Relaxed structures from a DFT study of one Nb atom on free-standing monolayer 1H-WS2 with one S vacancy in the upper face

They can include metastable forms and reference structures, such as a clean host or a free molecule. Learned potentials proposed many of the starting structures, and made any amorphous part.

A slab (NbS53W27, net moment 3 μB), relaxed in r2SCAN+rVV10:
81
Lattice="14.2655 8.2362 0 -14.2655 8.2362 0 0 0 17" pbc="T T F"
S -0.004 0.001 6.691
S -1.594 2.751 6.845
S 1.571 2.816 6.792
S -11.039 8.215 6.78
S 11.083 8.24 6.845
S -1.655 13.703 6.792
S 1.632 13.689 6.78
S -4.758 2.747 6.897
S 4.752 2.749 6.88
S -9.47 5.467 6.858
S -6.33 5.489 6.905
S -3.175 5.49 6.903
S -0.013 5.525 6.878
S 3.166 5.504 6.894
S 6.323 5.493 6.905
S 9.473 5.483 6.878
S -7.924 8.244 6.896
S -4.761 8.237 6.914
S -1.596 8.248 6.905
S 1.581 8.249 6.903
S 4.751 8.24 6.913
S 7.922 8.24 6.902
S -6.353 10.977 6.903
S -3.184 10.978 6.895
S -0.006 10.982 6.88
S 3.162 10.975 6.896
S 6.346 10.972 6.905
W -12.694 9.13 8.251
W 0.011 14.663 8.251
W -3.161 3.642 8.449
W 3.151 3.648 8.426
W -0.015 3.662 8.396
W -11.091 6.404 8.364
W 11.085 6.419 8.396
W 12.752 9.107 8.367
W -9.543 9.153 8.43
W 9.528 9.151 8.449
W -1.585 11.92 8.427
W 1.567 11.923 8.43
W -6.338 3.658 8.468
W 6.325 3.658 8.462
W -7.929 6.407 8.452
W -4.753 6.403 8.474
W -1.591 6.411 8.461
W 1.575 6.411 8.456
W 4.742 6.406 8.471
W 7.917 6.407 8.461
W -6.351 9.153 8.472
W -3.177 9.161 8.472
W -0.007 9.165 8.463
W 3.162 9.16 8.472
W 6.342 9.15 8.474
W -4.765 11.902 8.456
W 4.751 11.898 8.452
S 1.517 2.652 9.927
S -1.541 13.833 9.927
S -4.739 2.735 10.02
S -1.53 2.664 9.973
S 4.72 2.736 10.005
S -9.54 5.507 9.985
S -6.349 5.492 10.028
S -3.16 5.47 10.025
S -0.006 5.468 10
S 3.146 5.465 10.014
S 6.331 5.489 10.028
S 9.525 5.507 10
S -11.234 8.208 9.955
S -7.965 8.239 10.014
S -4.761 8.24 10.036
S -1.588 8.243 10.029
S 1.574 8.24 10.028
S 4.748 8.239 10.035
S 7.946 8.237 10.025
S 11.19 8.229 9.973
S -6.35 10.988 10.028
S -3.161 11.014 10.015
S -0.009 11.016 10.005
S 3.146 11.014 10.013
S 6.334 10.987 10.028
S 1.54 13.86 9.954
Nb 0.325 16.28 10.309

A slab (NbS53W27, net moment 3 μB), relaxed in r2SCAN+rVV10:
81
Lattice="14.2655 8.2362 0 -14.2655 8.2362 0 0 0 17" pbc="T T F"
S -0.001 0.018 6.691
S -1.595 2.827 6.78
S 1.594 2.828 6.78
S -11.041 8.211 6.792
S 11.039 8.211 6.792
S -1.588 13.737 6.846
S 1.585 13.738 6.846
S -4.758 2.763 6.88
S 4.757 2.764 6.88
S -9.487 5.485 6.878
S -6.331 5.504 6.904
S -3.179 5.51 6.897
S 3.177 5.511 6.896
S 6.329 5.504 6.903
S 9.485 5.484 6.878
S -0.001 5.561 6.859
S -7.916 8.249 6.894
S 7.914 8.249 6.895
S -4.754 8.253 6.915
S -1.59 8.269 6.906
S 1.588 8.269 6.906
S 4.752 8.254 6.915
S -6.347 10.988 6.905
S -3.169 10.999 6.904
S -0.001 11.001 6.898
S 3.166 11 6.905
S 6.345 10.989 6.906
W -1.561 0.936 8.252
W 1.559 0.936 8.251
W -3.156 3.654 8.431
W -0.001 3.688 8.364
W 3.154 3.655 8.43
W -11.102 6.414 8.397
W 11.1 6.413 8.397
W -9.531 9.163 8.426
W 9.529 9.163 8.427
W -0.002 14.749 8.367
W -6.332 3.671 8.463
W 6.33 3.671 8.463
W -7.926 6.417 8.456
W -4.752 6.418 8.473
W -1.586 6.425 8.453
W 1.584 6.425 8.453
W 4.75 6.418 8.472
W 7.924 6.417 8.456
W -6.347 9.163 8.472
W -3.171 9.176 8.475
W -0.001 9.178 8.469
W 3.168 9.176 8.476
W 6.345 9.163 8.472
W -4.759 11.911 8.462
W -1.576 11.935 8.45
W 1.574 11.936 8.451
W 4.757 11.912 8.462
S -11.21 8.246 9.927
S 11.208 8.245 9.928
S -4.73 2.742 10.006
S -1.493 2.663 9.955
S 1.491 2.662 9.955
S 4.728 2.742 10.005
S -9.533 5.519 10.001
S -6.342 5.502 10.029
S -3.154 5.477 10.015
S -0.001 5.479 9.986
S 3.152 5.477 10.014
S 6.34 5.502 10.028
S 9.531 5.519 10
S -7.96 8.251 10.015
S -4.757 8.251 10.036
S -1.584 8.25 10.03
S 1.582 8.25 10.03
S 4.755 8.252 10.036
S 7.958 8.251 10.015
S -6.347 10.998 10.029
S -3.16 11.023 10.027
S -0.001 11.024 10.022
S 3.157 11.023 10.027
S 6.345 10.998 10.03
S -1.545 13.837 9.974
S 1.542 13.838 9.974
Nb 0 0.398 10.309

A slab (NbS53W27, net moment 3 μB), relaxed in r2SCAN+rVV10:
81
Lattice="14.2655 8.2362 0 -14.2655 8.2362 0 0 0 17" pbc="T T F"
Nb -1.668 0.962 6.132
S -14.211 8.203 7.531
S -1.586 2.873 7.568
S 10.984 8.172 7.569
S 1.62 2.742 7.656
S -4.774 2.755 7.693
S -9.507 5.488 7.713
S -6.344 5.499 7.73
S -3.181 5.515 7.716
S 0.018 5.522 7.705
S 3.179 5.495 7.731
S 6.334 5.486 7.737
S -7.924 8.24 7.733
S -4.759 8.242 7.745
S -1.585 8.242 7.737
S 1.59 8.244 7.741
S 4.748 8.235 7.745
S 7.898 8.232 7.716
S -11.08 8.255 7.665
S -9.499 10.984 7.728
S -6.345 10.972 7.741
S -3.17 10.971 7.731
S 0.003 10.969 7.728
S 3.167 10.978 7.733
S 6.33 10.979 7.73
S -4.774 13.694 7.705
S -1.566 13.696 7.655
S 1.576 13.703 7.665
W -1.538 0.888 9.083
W 0.027 3.641 9.213
W -3.175 3.65 9.244
W -11.123 6.421 9.236
W -12.733 9.117 9.166
W 9.516 9.159 9.244
W -3.14 14.627 9.213
W 0.003 14.702 9.165
W 3.166 3.646 9.273
W -6.34 3.66 9.28
W -7.936 6.408 9.29
W -4.756 6.405 9.297
W -1.582 6.398 9.281
W 1.59 6.405 9.292
W 4.754 6.402 9.305
W 7.933 6.406 9.281
W -9.528 9.15 9.28
W -6.347 9.148 9.308
W -3.168 9.152 9.305
W 0.002 9.152 9.302
W 3.168 9.158 9.308
W 6.34 9.151 9.297
W -7.926 11.894 9.302
W -4.753 11.892 9.292
W -1.575 11.906 9.273
W 1.577 11.911 9.279
W 4.747 11.903 9.29
S -1.533 2.639 10.72
S 11.212 8.243 10.72
S -4.733 2.732 10.824
S 1.535 2.658 10.787
S 0.002 5.444 10.823
S -9.55 5.512 10.832
S -3.158 5.457 10.838
S -11.2 8.236 10.793
S 7.96 8.241 10.838
S -4.714 13.747 10.823
S -1.535 13.812 10.787
S 1.532 13.816 10.793
S 4.736 2.735 10.852
S -6.347 5.484 10.853
S 3.161 5.466 10.857
S 6.354 5.493 10.86
S -7.954 8.233 10.859
S -4.755 8.231 10.868
S -1.581 8.222 10.86
S 1.583 8.231 10.867
S 4.758 8.237 10.868
S -6.338 10.984 10.867
S -3.154 11.001 10.857
S -0.001 11.002 10.852
S 3.158 11.007 10.859
S 6.342 10.989 10.853

A slab (NbS53W27, net moment 1 μB), relaxed in r2SCAN+rVV10:
81
Lattice="14.2655 8.2362 0 -14.2655 8.2362 0 0 0 17" pbc="T T F"
Nb 12.598 9.174 6.132
S 0.056 16.417 7.53
S -1.585 2.849 7.568
S 10.985 8.15 7.57
S 1.621 2.72 7.655
S -6.344 5.477 7.73
S -3.181 5.492 7.716
S 0.019 5.5 7.705
S 3.18 5.472 7.731
S 6.335 5.464 7.737
S -11.08 8.233 7.665
S -7.924 8.217 7.733
S -4.758 8.219 7.745
S -1.584 8.22 7.737
S 1.591 8.221 7.74
S 4.749 8.213 7.745
S 7.899 8.21 7.717
S -6.344 10.95 7.741
S -3.169 10.948 7.731
S 0.003 10.947 7.728
S -9.498 10.962 7.728
S 3.168 10.955 7.733
S 6.331 10.957 7.73
S 9.492 10.969 7.693
S -4.774 13.672 7.706
S -1.566 13.674 7.655
S 1.577 13.68 7.664
S 4.759 13.702 7.713
W 12.73 9.101 9.083
W -3.174 3.627 9.244
W 0.028 3.618 9.213
W -12.733 9.096 9.166
W 9.517 9.137 9.245
W -3.139 14.605 9.214
W 3.142 14.635 9.236
W 0.003 14.679 9.165
W 3.167 3.624 9.274
W -7.935 6.386 9.29
W -4.756 6.382 9.297
W -1.581 6.376 9.28
W 1.591 6.383 9.292
W 4.755 6.38 9.305
W 7.934 6.383 9.281
W -9.527 9.128 9.28
W -6.347 9.126 9.308
W -3.167 9.13 9.305
W 0.002 9.13 9.301
W 3.169 9.135 9.308
W 6.341 9.129 9.298
W -7.925 11.871 9.302
W -4.752 11.869 9.293
W -1.575 11.884 9.273
W 1.578 11.889 9.279
W 4.748 11.881 9.29
W 7.926 11.873 9.28
S -1.532 2.617 10.72
S 11.214 8.221 10.72
S 1.536 2.636 10.787
S -3.157 5.434 10.838
S 0.003 5.421 10.823
S -11.2 8.214 10.792
S 7.961 8.219 10.838
S 9.533 10.946 10.824
S -4.713 13.725 10.824
S 4.716 13.727 10.832
S -1.534 13.789 10.787
S 1.532 13.794 10.792
S 3.161 5.444 10.857
S -6.346 5.462 10.853
S 6.354 5.471 10.86
S -7.953 8.21 10.859
S -4.754 8.209 10.868
S -1.581 8.199 10.859
S 1.584 8.209 10.866
S 4.759 8.215 10.868
S -9.529 10.949 10.852
S -6.337 10.961 10.867
S -3.153 10.978 10.856
S 0 10.979 10.851
S 3.159 10.984 10.858
S 6.342 10.967 10.853

A slab (NbS53W27, net moment 1 μB), relaxed in r2SCAN+rVV10:
81
Lattice="14.2655 8.2362 0 -14.2655 8.2362 0 0 0 17" pbc="T T F"
Nb 1.633 0.963 6.143
S 14.167 8.203 7.501
S -1.657 2.813 7.606
S 1.538 2.859 7.575
S -11.042 8.174 7.583
S 1.586 13.668 7.61
S 4.738 2.757 7.694
S -6.359 5.504 7.721
S -3.212 5.527 7.712
S 3.157 5.508 7.712
S 6.324 5.503 7.726
S 9.499 5.507 7.704
S -0.041 5.551 7.679
S 1.567 8.247 7.722
S 4.741 8.236 7.733
S 7.905 8.245 7.716
S -7.936 8.25 7.713
S -4.78 8.259 7.733
S -1.617 8.264 7.724
S 11.064 8.276 7.654
S -6.356 10.996 7.726
S -3.191 10.995 7.717
S -0.023 10.973 7.707
S 3.16 10.962 7.712
S 6.328 10.974 7.723
S 9.47 11.001 7.705
S -1.584 13.717 7.657
S 4.769 13.695 7.68
W -1.527 1.007 9.121
W 0.093 14.687 9.127
W 1.411 0.826 9.155
W 3.137 3.642 9.24
W -3.195 3.676 9.249
W -0.074 3.681 9.197
W 11.122 6.445 9.22
W -9.56 9.165 9.243
W 3.136 14.603 9.198
W -6.362 3.672 9.283
W 6.312 3.667 9.277
W -7.958 6.414 9.268
W -4.783 6.425 9.29
W -1.616 6.426 9.272
W 1.556 6.405 9.268
W 4.733 6.405 9.29
W 7.922 6.419 9.279
W -6.37 9.167 9.291
W -3.194 9.177 9.294
W -0.021 9.161 9.284
W 3.152 9.151 9.291
W 6.33 9.151 9.293
W 9.505 9.171 9.256
W -4.765 11.922 9.28
W -1.59 11.919 9.257
W 1.567 11.902 9.251
W 4.738 11.894 9.273
S 1.464 2.637 10.722
S -11.263 8.216 10.728
S 11.21 8.287 10.745
S -1.504 13.838 10.747
S -1.566 2.705 10.784
S 4.699 2.736 10.822
S -4.759 2.751 10.831
S -6.376 5.506 10.845
S -3.189 5.49 10.838
S -0.033 5.47 10.812
S 3.127 5.456 10.828
S 6.329 5.493 10.845
S 9.548 5.536 10.818
S -7.994 8.25 10.83
S -1.608 8.249 10.849
S 1.561 8.23 10.845
S 7.943 8.245 10.844
S -6.363 11.005 10.846
S -3.173 11.027 10.845
S -0.017 11.01 10.832
S 3.141 10.999 10.839
S 6.32 10.989 10.848
S 4.704 13.742 10.814
S 1.544 13.798 10.787
S 4.738 8.234 10.857
S -4.784 8.257 10.857

A slab (NbS53W27, net moment 3 μB), relaxed in r2SCAN+rVV10:
81
Lattice="14.2655 8.2362 0 -14.2655 8.2362 0 0 0 17" pbc="T T F"
S 0.016 0.111 5.802
S -1.578 13.7 5.933
S -1.599 2.77 5.979
S 1.627 2.79 5.973
S 0.02 5.529 6.033
S -1.567 8.248 6.048
S 11.114 8.219 6.022
S -11.074 8.261 5.998
S -3.234 10.96 5.989
S 0.047 10.98 6.038
S 1.634 13.702 5.982
S 4.777 2.768 6.06
S -9.503 5.51 6.077
S -6.339 5.488 6.084
S -3.17 5.498 6.056
S 3.2 5.525 6.068
S 6.369 5.518 6.087
S 9.558 5.525 6.069
S -7.922 8.244 6.068
S -4.77 8.228 6.06
S 1.595 8.263 6.082
S 4.775 8.259 6.105
S 7.949 8.25 6.095
S -6.346 10.997 6.065
S 3.187 10.994 6.091
S 6.349 10.991 6.104
S 9.515 10.976 6.077
Nb 0.018 14.79 7.418
W -1.491 0.912 7.477
W 1.536 0.934 7.468
W 0.012 3.658 7.547
W -1.604 11.87 7.509
W -3.147 3.657 7.608
W 3.176 3.674 7.605
W 6.351 3.678 7.636
W -7.922 6.423 7.643
W -4.747 6.408 7.633
W -1.574 6.412 7.609
W 1.597 6.418 7.626
W 7.969 6.42 7.647
W -11.129 6.456 7.59
W 9.566 9.145 7.632
W -9.522 9.17 7.612
W -6.342 9.162 7.629
W -3.17 9.153 7.597
W -0.01 9.172 7.627
W -4.738 11.912 7.605
W 1.594 11.926 7.629
W -3.038 14.627 7.598
W -6.321 3.665 7.653
W 4.775 6.42 7.653
W 3.176 9.174 7.661
W 6.367 9.163 7.668
W 4.755 11.921 7.657
S -1.51 2.676 9.108
S 1.541 2.691 9.105
S 11.289 8.215 9.119
S -11.214 8.284 9.116
S -3.159 10.997 9.139
S -4.705 2.738 9.197
S 4.746 2.757 9.182
S -9.543 5.544 9.187
S -6.329 5.504 9.206
S -3.143 5.482 9.18
S 0.007 5.463 9.154
S 3.17 5.486 9.193
S 6.375 5.501 9.209
S -4.745 8.249 9.183
S -1.594 8.238 9.175
S 1.573 8.246 9.198
S 4.768 8.248 9.223
S 7.987 8.242 9.215
S -7.942 8.26 9.193
S -6.321 11.001 9.186
S 0.008 11.049 9.243
S 3.167 11.014 9.216
S 6.353 11.003 9.221
S -4.649 13.743 9.168
S 1.526 13.793 9.248
W -0.822 13.347 9.523
S -1.938 14.048 11.198

A slab (NbS53W27, net moment 3 μB), relaxed in r2SCAN+rVV10:
81
Lattice="14.2655 8.2362 0 -14.2655 8.2362 0 0 0 17" pbc="T T F"
S 13.724 8.546 5.753
Nb -13.648 7.879 7.47
S -4.728 2.729 8.104
S -1.534 2.659 8.083
S 1.586 2.716 8.099
S 4.756 2.756 8.111
S -9.525 5.498 8.103
S -6.336 5.484 8.107
S -3.153 5.458 8.106
S 0.007 5.481 8.105
S 3.175 5.482 8.114
S 6.348 5.492 8.113
S -11.165 8.246 8.053
S -7.939 8.242 8.107
S -4.751 8.224 8.113
S -1.583 8.227 8.113
S 1.59 8.232 8.111
S 4.767 8.237 8.113
S 7.962 8.237 8.106
S 11.195 8.234 8.083
S -6.335 10.978 8.111
S -3.161 10.98 8.114
S -0.009 10.975 8.111
S 3.157 10.99 8.107
S 6.348 10.98 8.107
S -4.745 13.724 8.105
S -1.56 13.74 8.1
S 1.541 13.781 8.053
W -1.377 0.794 9.583
W 1.504 0.927 9.681
W -3.133 3.613 9.662
W 0.011 3.628 9.653
W -6.325 3.651 9.666
W 3.172 3.651 9.681
W -11.132 6.426 9.656
W -7.936 6.408 9.662
W -4.743 6.386 9.669
W -1.578 6.389 9.669
W 1.589 6.398 9.674
W 4.761 6.405 9.675
W 7.943 6.407 9.669
W -6.344 9.144 9.67
W -3.168 9.145 9.675
W 0.003 9.148 9.673
W 6.363 9.15 9.669
W 9.569 9.141 9.662
W -9.54 9.163 9.664
W 3.173 9.157 9.67
W -7.921 11.895 9.674
W -4.747 11.895 9.674
W -1.577 11.899 9.681
W 1.559 11.916 9.664
W 4.748 11.904 9.662
W -3.138 14.647 9.653
W -0.052 14.705 9.681
S -1.514 2.611 11.186
S -4.724 2.726 11.224
S 1.548 2.731 11.247
S -3.15 5.449 11.228
S -9.536 5.505 11.216
S -6.341 5.484 11.225
S 0.001 5.465 11.226
S 3.174 5.487 11.239
S 6.353 5.493 11.234
S -11.168 8.233 11.221
S -7.951 8.24 11.224
S -4.755 8.22 11.232
S -1.582 8.223 11.234
S 1.592 8.233 11.235
S 4.768 8.243 11.232
S 7.971 8.239 11.228
S 11.247 8.241 11.186
S -9.509 10.97 11.238
S -6.335 10.976 11.235
S -3.166 10.979 11.239
S 0.01 10.985 11.238
S 3.153 11.001 11.224
S 6.345 10.985 11.225
S -4.733 13.738 11.226
S -1.592 13.765 11.247
S 1.551 13.79 11.221

A slab (NbS53W27, net moment 3 μB), relaxed in r2SCAN+rVV10:
81
Lattice="14.2655 8.2362 0 -14.2655 8.2362 0 0 0 17" pbc="T T F"
S -2.232 13.168 6.504
S 0.241 0.398 6.949
S 11.225 8.162 6.928
S 9.203 5.345 7.032
S -4.737 2.739 7.136
S -1.565 2.857 7.069
S 1.676 2.957 7.112
S 7.904 8.211 7.127
S -3.341 10.761 7.144
S 0.032 10.93 7.101
S -9.473 5.483 7.199
S -6.336 5.478 7.231
S -3.183 5.497 7.212
S 6.243 5.456 7.221
S 0.003 5.556 7.196
S 3.176 5.552 7.228
S -1.624 8.209 7.207
S 1.587 8.245 7.197
S 4.746 8.246 7.197
S -11.005 8.256 7.237
S -6.451 10.885 7.235
S 3.165 11.011 7.193
S 6.341 10.981 7.187
S -7.949 8.221 7.284
S -4.818 8.171 7.257
S -9.52 10.974 7.276
S 1.444 13.863 7.375
Nb -0.943 14.884 7.37
W -3.408 14.473 8.428
W -1.422 1.023 8.521
W -1.668 11.799 8.504
W 9.578 9.094 8.613
W 1.669 1.161 8.686
W -3.138 3.627 8.718
W 0.021 3.701 8.715
W 7.868 6.378 8.716
W 6.359 9.143 8.73
W -0.023 9.157 8.733
W -4.845 11.841 8.709
W 7.952 11.857 8.744
W 6.307 3.649 8.823
W 3.183 3.743 8.806
W -10.995 6.356 8.82
W -7.917 6.37 8.816
W -4.758 6.361 8.811
W -1.594 6.402 8.777
W 1.582 6.444 8.783
W 4.737 6.442 8.796
W -6.371 9.102 8.844
W -3.221 9.082 8.793
W 3.169 9.174 8.757
W 1.549 11.878 8.753
W 4.763 11.9 8.769
W -9.521 9.149 8.852
W 0.676 15.349 9.226
S -1.445 13.904 9.623
S 11.256 8.108 10.008
S 8.016 8.235 10.236
S 9.567 10.864 10.243
S -3.162 11.017 10.23
S -0.102 11.035 10.224
S -4.758 13.703 10.238
S -1.516 2.65 10.254
S 1.565 2.83 10.348
S -3.147 5.419 10.336
S -0.007 5.495 10.327
S -1.58 8.235 10.337
S 1.565 8.285 10.324
S 4.774 8.284 10.329
S 6.368 10.95 10.307
S 3.148 10.984 10.317
S 4.732 2.766 10.402
S -6.32 5.411 10.359
S 6.333 5.518 10.351
S 3.159 5.561 10.376
S -11.239 8.225 10.352
S -7.95 8.194 10.414
S -4.765 8.185 10.396
S -6.349 10.968 10.368
S 4.807 13.68 10.391
S 1.689 13.643 10.496

A slab (NbS53W27, net moment 3 μB), relaxed in r2SCAN+rVV10:
81
Lattice="14.2655 8.2362 0 -14.2655 8.2362 0 0 0 17" pbc="T T F"
S -1.565 13.139 5.771
Nb -1.506 14.478 7.485
S -0.013 16.461 7.87
S -1.598 2.728 7.984
S 1.601 2.719 8.002
S -6.34 5.503 8.045
S -3.173 5.497 8.036
S 0 5.501 8.027
S -11.097 8.247 8.017
S 11.13 8.184 7.978
S 9.504 10.974 8.033
S 4.744 13.73 8.041
S 4.761 2.751 8.059
S 3.169 5.491 8.053
S 6.345 5.492 8.074
S -7.928 8.25 8.057
S 4.747 8.238 8.065
S 7.916 8.223 8.056
S -4.748 8.265 8.062
S -1.588 8.266 8.053
S 1.573 8.262 8.057
S -6.333 10.993 8.08
S 3.148 10.995 8.064
S 6.33 10.982 8.05
S -3.143 11.056 8.079
S -0.034 11.053 8.071
S -4.735 13.718 8.089
S 1.504 13.734 8.071
W -12.75 9.093 9.527
W 12.741 9.112 9.507
W -3.162 3.641 9.58
W -0.003 3.627 9.552
W 3.156 3.644 9.604
W -6.339 3.663 9.6
W 6.335 3.662 9.636
W -11.119 6.418 9.594
W -7.933 6.412 9.608
W -4.749 6.414 9.608
W -1.586 6.409 9.598
W 1.576 6.409 9.605
W 4.746 6.405 9.626
W 7.93 6.409 9.641
W 9.524 9.138 9.592
W -9.531 9.156 9.613
W -6.344 9.157 9.629
W -3.159 9.185 9.625
W -0.013 9.184 9.621
W 3.162 9.163 9.624
W 6.342 9.154 9.62
W -4.746 11.912 9.647
W 1.565 11.919 9.634
W 4.747 11.906 9.614
W -1.575 12.027 9.623
W 11.097 6.409 9.679
W 0.047 14.777 9.673
S -1.538 2.666 11.107
S 1.526 2.656 11.121
S -0.007 5.455 11.141
S -11.194 8.243 11.139
S 11.187 8.277 11.147
S 9.522 10.969 11.15
S 4.73 2.741 11.184
S -9.526 5.51 11.164
S -6.338 5.494 11.165
S -3.159 5.471 11.156
S 3.144 5.476 11.174
S 6.329 5.496 11.196
S 9.498 5.487 11.229
S -7.946 8.235 11.18
S -4.744 8.244 11.181
S -1.584 8.24 11.173
S 1.569 8.243 11.176
S 4.751 8.242 11.185
S 7.95 8.255 11.181
S -6.343 10.98 11.199
S -3.123 11.031 11.187
S -0.032 11.027 11.187
S 3.164 10.997 11.187
S 6.343 10.993 11.172
S 1.591 13.774 11.196
S -1.528 13.85 11.214

A slab (NbS53W27, net moment 3 μB), relaxed in r2SCAN+rVV10:
81
Lattice="14.2655 8.2362 0 -14.2655 8.2362 0 0 0 17" pbc="T T F"
S -1.592 12.833 6.232
S 11.08 8.24 7.309
S 0.045 0.161 7.356
S -3.306 10.866 7.422
S 0.133 10.884 7.432
S -4.776 2.76 7.511
S -1.601 2.78 7.463
S 1.627 2.808 7.47
S 4.752 2.764 7.548
S -9.468 5.49 7.523
S -6.33 5.492 7.537
S -3.174 5.484 7.524
S 0.001 5.49 7.525
S 3.162 5.511 7.544
S 6.272 5.495 7.541
S 9.364 5.502 7.472
S -7.917 8.24 7.541
S -4.782 8.2 7.524
S -1.591 8.204 7.507
S 1.604 8.213 7.529
S 4.74 8.246 7.549
S 7.873 8.243 7.529
S -11.007 8.256 7.502
S -6.4 10.968 7.523
S 3.195 10.998 7.532
S 6.333 10.989 7.54
Nb -1.36 14.666 7.515
S 1.534 13.825 7.607
W -1.595 11.82 8.761
W 12.662 9.132 8.923
W 10.81 6.543 9.048
W -12.613 9.172 9.005
W 9.511 9.154 9.047
W -4.789 11.909 9.025
W -3.168 3.644 9.069
W 0.005 3.631 9.052
W -6.341 3.665 9.095
W 3.171 3.684 9.1
W 6.317 3.672 9.111
W -11.004 6.405 9.109
W -7.901 6.409 9.107
W -4.745 6.393 9.103
W -1.59 6.391 9.087
W 1.575 6.402 9.106
W 4.722 6.419 9.122
W 7.842 6.404 9.1
W -6.341 9.143 9.098
W -3.192 9.13 9.056
W 0.005 9.138 9.059
W -9.489 9.17 9.11
W 3.163 9.163 9.103
W 6.324 9.165 9.107
W 1.594 11.902 9.063
W 4.765 11.915 9.108
W 0.486 15.133 9.343
S -1.489 13.891 9.915
S -0.079 11.048 10.515
S -3.106 11.054 10.5
S -1.548 2.636 10.579
S 1.562 2.692 10.626
S -0.015 5.452 10.643
S -1.592 8.246 10.63
S 7.933 8.255 10.646
S 11.154 8.272 10.616
S -6.322 10.988 10.636
S 9.516 10.958 10.634
S 4.747 2.76 10.679
S -9.457 5.497 10.686
S -6.319 5.486 10.671
S -3.154 5.458 10.657
S 3.14 5.496 10.686
S 6.295 5.496 10.689
S 9.438 5.453 10.665
S -11.114 8.247 10.656
S -7.912 8.243 10.677
S -4.74 8.24 10.657
S 1.56 8.25 10.657
S 4.738 8.259 10.679
S 3.149 10.999 10.657
S 6.344 10.991 10.67
S 1.692 13.726 10.768
